Relaxed surfaces of La6WO12 (R-3)

Miller indices refer to the conventional cell with roughly a = 10.4 Å, c = 9.9 Å. A slab's termination, or an adsorbate's site, needn't be the most stable one. Unless it was free, the lattice is the bulk crystal's, which may come from another functional.

A (0001) slab (24 La, 48 O and 4 W atoms), relaxed in r2SCAN+rVV10:
76
Lattice="10.2718 0 0 5.1359 8.8956 0 0 0 27.6469" pbc="T T F"
O 1.607 0.38 7.967
O 9.139 1.202 7.967
O 4.662 7.314 7.967
O 11.579 4.315 8.247
O 8.219 5.606 8.247
O 11.017 7.87 8.247
La 9.438 3.675 8.718
La 12.642 6.336 8.718
La 8.735 7.78 8.718
W 0 0 8.836
La 6.77 0.993 9.115
La 2.611 2.536 9.115
La 6.027 5.366 9.115
O 4.346 1 9.51
O 7.233 3.264 9.51
O 3.829 4.632 9.51
O 10.753 1.615 10.014
O 6.294 7.671 10.014
O 13.769 8.505 10.014
O 9.743 4.377 11.104
O 11.882 6.249 11.104
O 9.19 7.165 11.104
O 6.49 1.252 11.447
O 2.975 2.649 11.447
O 5.943 4.995 11.447
La 4.298 0.7 11.974
La 7.517 3.372 11.974
La 3.593 4.824 11.974
W 10.272 5.93 12.181
La 11.067 2.28 12.347
La 6.712 7.067 12.347
La 13.036 8.445 12.347
O 2.157 0.359 12.878
O 8.883 1.688 12.878
O 4.369 6.849 12.878
O 11.376 4.738 13.225
O 8.687 5.57 13.225
O 10.752 7.483 13.225
O 4.655 1.412 14.422
O 6.721 3.325 14.422
O 4.031 4.158 14.422
O 11.039 2.047 14.769
O 6.525 7.208 14.769
O 13.251 8.537 14.769
La 2.372 0.451 15.3
La 8.695 1.829 15.3
La 4.34 6.616 15.3
W 5.136 2.965 15.466
La 11.815 4.072 15.673
La 7.891 5.523 15.673
La 11.11 8.196 15.673
O 9.465 3.901 16.2
O 12.433 6.246 16.2
O 8.918 7.644 16.2
O 6.217 1.73 16.543
O 3.526 2.646 16.543
O 5.665 4.519 16.543
O 1.639 0.391 17.633
O 9.114 1.224 17.633
O 4.655 7.281 17.633
O 11.579 4.263 18.137
O 8.174 5.632 18.137
O 11.062 7.896 18.137
La 9.381 3.529 18.532
La 12.797 6.36 18.532
La 8.638 7.903 18.532
W 0 0 18.811
La 6.672 1.116 18.929
La 2.766 2.559 18.929
La 5.97 5.221 18.929
O 4.39 1.026 19.399
O 7.188 3.289 19.399
O 3.829 4.581 19.399
O 10.746 1.582 19.679
O 6.269 7.694 19.679
O 13.801 8.515 19.679

A (21-31) slab (24 La, 48 O and 4 W atoms), relaxed in r2SCAN+rVV10:
76
Lattice="6.7866 0 0 2.9604 13.9548 0 0 0 27.7831" pbc="T T F"
O 6.701 8.131 8.095
O 3.215 9.989 8.196
O 6.445 12.272 8.217
O 3.164 6.189 8.376
La 7.667 10.208 8.739
O 0.564 0.44 8.762
O 2.836 1.874 8.801
La 4.521 8.126 8.839
La 4.733 0.009 8.956
La 4.116 4.275 9.118
La 4.255 11.841 9.096
La 7.855 6.504 9.269
O 6.055 2.581 9.376
W 1.11 2.067 9.478
O 1.565 3.939 9.662
O 5.625 6.006 9.797
O 8.715 12.061 9.855
O 5.528 9.989 10.01
O 8.501 8.553 10.539
O 4.386 0.181 11.216
O 1.193 1.715 11.245
O 4.203 4.142 11.393
O 4.207 12.168 11.505
O 1.428 6.243 11.842
O 3.823 7.677 12.02
La 5.419 2.121 12.087
La 5.673 5.994 12.162
La 8.718 12.269 12.21
W 2.013 8.098 12.343
La 5.121 10.092 12.297
La 2.092 3.909 12.377
La 5.311 13.879 12.613
O 6.847 8.327 12.756
O 2.506 9.871 12.815
O 6.608 3.877 13.049
O 6.586 11.925 13.083
O 3.41 2.019 13.273
O 6.608 0.381 13.505
O 2.152 7.662 14.278
O 5.35 6.024 14.51
O 2.152 4.166 14.734
O 5.135 10.073 14.7
O 9.215 12.127 14.969
O 4.873 13.671 15.028
La 6.409 8.119 15.17
La 6.668 4.134 15.406
W 9.707 13.9 15.44
La 6.599 11.906 15.486
La 3.087 2.049 15.621
La 3.002 9.729 15.573
La 3.341 5.922 15.696
O 4.938 0.366 15.763
O 0.545 1.8 15.941
O 7.513 9.83 16.278
O 4.557 3.901 16.39
O 7.567 6.328 16.538
O 4.374 7.862 16.567
O 3.22 13.445 17.244
O 6.193 12.009 17.773
O 3.005 9.937 17.928
O 3.135 2.037 17.986
O 7.196 4.104 18.121
W 7.651 5.976 18.305
O 2.705 5.462 18.407
La 0.905 1.539 18.514
La 4.644 3.769 18.666
La 7.465 10.157 18.687
La 4.027 8.034 18.827
La 7.2 13.872 18.944
O 5.925 6.169 18.983
O 8.196 7.603 19.021
La 4.053 11.79 19.044
O 5.596 1.854 19.407
O 5.275 9.726 19.566
O 8.506 12.009 19.587
O 5.02 13.867 19.688

A (10-11) slab (12 La, 24 O and 2 W atoms), relaxed in r2SCAN+rVV10:
38
Lattice="6.7866 0 0 -0.9868 6.7145 0 0 0 28.1042" pbc="T T F"
O 5.993 3.433 8.047
O 3.195 1.424 8.154
La 0.976 2.271 8.248
La 1.942 6.159 9.05
O -0.448 6.654 8.987
O 2.287 3.901 9.348
La 4.494 2.849 9.575
O 4.867 0.206 10.365
O 0.183 1.91 10.639
W 5.732 6.684 10.79
O 5.599 4.793 10.981
O 0.907 6.399 11.231
La 1.334 3.845 11.694
O 3.442 2.771 11.81
O 6.229 0.124 12.663
La 3.673 0.636 12.765
La 4.751 4.226 13.296
O 2.583 5.05 13.41
O 0.207 3.457 13.661
O 4.606 2.115 14.443
O 2.23 0.522 14.695
La 0.062 1.346 14.809
La 1.14 4.936 15.34
O 5.37 5.448 15.441
O 1.371 2.801 16.295
La 3.479 1.727 16.41
O 2.919 5.888 16.873
O 6.001 0.779 17.124
W 4.881 5.603 17.314
O 4.63 3.662 17.465
O -0.054 5.366 17.739
La 0.319 2.723 18.53
O 2.526 1.671 18.756
O 4.274 5.633 19.118
La 1.884 6.128 19.055
La 3.837 3.301 19.856
O 1.618 4.148 19.95
O 5.606 2.139 20.057

A (0001) slab (36 La, 72 O and 6 W atoms), relaxed in r2SCAN+rVV10 with the first 38 atoms held:
114
Lattice="10.2718 0 0 5.1359 8.8956 0 0 0 34.2463" pbc="T T F"
O 4.652 1.402 14.419
O 6.732 3.328 14.419
O 4.024 4.166 14.419
O 11.055 2.023 14.77
O 6.497 7.206 14.77
O 13.264 8.562 14.77
La 2.384 0.426 15.297
La 8.711 1.852 15.297
La 4.313 6.618 15.297
W 5.136 2.965 15.473
La 11.833 4.079 15.649
La 7.888 5.504 15.649
La 11.095 8.208 15.649
O 9.489 3.907 16.177
O 12.416 6.264 16.177
O 8.911 7.62 16.177
O 6.248 1.765 16.527
O 3.54 2.603 16.527
O 5.62 4.528 16.527
O 1.596 0.362 17.719
O 9.16 1.201 17.719
O 4.652 7.333 17.719
O 11.633 4.241 18.07
O 8.128 5.597 18.07
O 11.055 7.954 18.07
La 9.449 3.652 18.597
La 12.656 6.357 18.597
La 8.711 7.782 18.597
W 0 0 18.773
La 6.697 1.113 18.949
La 2.752 2.539 18.949
La 5.959 5.243 18.949
O 4.353 0.942 19.476
O 7.28 3.299 19.476
O 3.775 4.655 19.476
O 10.756 1.563 19.827
O 6.248 7.695 19.827
O 13.812 8.533 19.827
O 1.607 0.38 7.969
O 9.139 1.202 7.969
O 4.661 7.314 7.969
O 11.579 4.313 8.241
O 8.217 5.607 8.241
O 11.019 7.871 8.241
La 9.436 3.676 8.711
La 12.642 6.334 8.711
La 8.737 7.781 8.711
W 0 0 8.837
La 6.77 0.994 9.112
La 2.611 2.535 9.112
La 6.026 5.367 9.112
O 4.348 1.001 9.506
O 7.231 3.265 9.506
O 3.829 4.63 9.506
O 10.754 1.612 10.017
O 6.291 7.672 10.017
O 13.771 8.507 10.017
O 9.742 4.376 11.09
O 11.883 6.248 11.09
O 9.191 7.167 11.09
O 6.495 1.254 11.446
O 2.974 2.644 11.446
O 5.939 4.998 11.446
La 4.303 0.698 11.974
La 7.516 3.378 11.974
La 3.589 4.82 11.974
W 10.272 5.93 12.162
La 11.073 2.273 12.347
La 6.704 7.065 12.347
La 13.039 8.453 12.347
O 2.168 0.349 12.89
O 8.885 1.703 12.89
O 4.354 6.844 12.89
O 11.373 4.732 13.205
O 8.683 5.577 13.205
O 10.76 7.483 13.205
O 9.784 4.378 21.041
O 11.86 6.284 21.041
O 9.171 7.129 21.041
O 6.522 1.262 21.356
O 2.968 2.616 21.356
O 5.917 5.017 21.356
La 4.334 0.692 21.899
La 7.505 3.408 21.899
La 3.568 4.796 21.899
W 10.272 5.93 22.085
La 11.105 2.268 22.272
La 6.683 7.041 22.272
La 13.028 8.483 22.272
O 2.162 0.321 22.8
O 8.913 1.711 22.8
O 4.333 6.863 22.8
O 11.353 4.694 23.157
O 8.661 5.613 23.157
O 10.802 7.484 23.157
O 4.654 1.353 24.229
O 6.773 3.354 24.229
O 3.981 4.189 24.229
O 11.06 1.964 24.74
O 6.443 7.231 24.74
O 13.312 8.596 24.74
La 2.525 0.43 25.134
La 8.637 1.972 25.134
La 4.246 6.494 25.134
W 5.136 2.965 25.409
La 11.806 4.08 25.535
La 7.902 5.527 25.535
La 11.107 8.185 25.535
O 9.525 3.99 26.005
O 12.326 6.254 26.005
O 8.965 7.548 26.005
O 6.269 1.763 26.278
O 3.529 2.585 26.278
O 5.61 4.547 26.278

A (21-31) slab (36 La, 72 O and 6 W atoms), relaxed in r2SCAN+rVV10 with the first 38 atoms held:
114
Lattice="6.7866 0 0 2.9604 13.9548 0 0 0 34.1503" pbc="T T F"
O 2.169 7.61 14.187
O 5.396 6.055 14.55
O 2.152 4.164 14.677
O 5.198 10.064 14.718
O 9.21 12.147 15.003
O 4.839 13.627 15.093
La 6.456 8.051 15.256
La 6.641 11.858 15.428
W 0 0 15.483
La 3.106 2.097 15.538
La 6.715 4.236 15.486
La 3.032 9.719 15.481
La 3.291 5.904 15.711
O 4.908 0.328 15.874
O 0.537 1.808 15.963
O 4.549 3.891 16.249
O 7.595 9.791 16.29
O 4.351 7.899 16.417
O 7.578 6.345 16.78
O 3.156 13.522 17.371
O 6.383 11.967 17.734
O 3.225 2.021 17.901
O 3.139 10.076 17.861
O 7.237 4.103 18.187
O 2.865 5.584 18.276
La 4.482 0.008 18.44
La 4.667 3.815 18.612
La 1.059 1.676 18.664
W 7.773 5.912 18.667
La 4.093 8.009 18.722
La 7.702 10.147 18.67
La 4.278 11.816 18.894
O 5.895 6.24 19.058
O 8.31 7.72 19.147
O 5.536 9.802 19.433
O 5.622 1.748 19.473
O 5.337 13.811 19.6
O 8.565 12.256 19.963
O 6.643 8.132 8.11
O 3.193 9.984 8.209
O 6.425 12.276 8.224
O 3.142 6.178 8.387
O 0.527 0.438 8.725
La 7.638 10.2 8.735
O 2.817 1.838 8.839
La 4.474 8.117 8.908
La 4.715 0.008 8.969
La 4.101 4.274 9.131
La 4.235 11.833 9.092
La 7.813 6.495 9.247
O 6.013 2.553 9.417
W 1.079 2.043 9.481
O 1.522 3.911 9.637
O 5.605 5.984 9.812
O 8.699 12.055 9.869
O 5.513 10.004 10.02
O 8.461 8.554 10.502
O 4.389 0.176 11.243
O 1.152 1.682 11.248
O 4.174 4.151 11.409
O 4.203 12.177 11.51
O 1.41 6.24 11.79
O 3.818 7.699 11.919
La 5.404 2.155 12.092
La 5.648 6.006 12.194
La 8.727 12.274 12.21
La 2.042 3.914 12.347
W 1.994 8.089 12.305
La 5.132 10.066 12.301
La 5.318 13.865 12.6
O 6.85 8.322 12.748
O 2.512 9.867 12.798
O 6.582 3.894 13.079
O 6.587 11.922 13.055
O 3.368 2.001 13.228
O 6.576 0.433 13.593
O 1.197 5.479 20.557
O 4.405 3.911 20.922
O 1.191 2.018 21.072
O 4.146 7.945 21.095
O 8.222 9.999 21.353
O 3.883 11.544 21.402
La 5.415 6.001 21.551
La 5.732 1.998 21.804
La 5.602 9.801 21.849
W 8.74 11.777 21.846
La 2.007 7.592 21.941
La 5.086 13.861 21.956
La 2.37 3.756 22.058
O 6.916 12.167 22.232
O 9.324 13.627 22.36
O 6.531 7.69 22.64
O 3.6 1.761 22.742
O 6.621 4.23 22.903
O 3.385 5.736 22.907
O 9.06 11.313 23.648
O 5.221 9.862 24.13
O 2.034 7.811 24.282
O 5.129 13.883 24.338
O 6.251 2.001 24.513
O 1.761 3.359 24.733
W 6.694 3.869 24.67
La 2.921 13.371 24.904
La 3.673 1.638 25.02
La 6.499 8.033 25.058
La 3.058 5.904 25.181
La 6.26 11.749 25.242
O 4.957 4.074 25.311
O 7.246 5.473 25.425
La 3.096 9.666 25.415
O 7.592 13.689 25.764
O 4.309 7.59 25.926
O 7.54 9.883 25.942
O 4.09 11.734 26.04
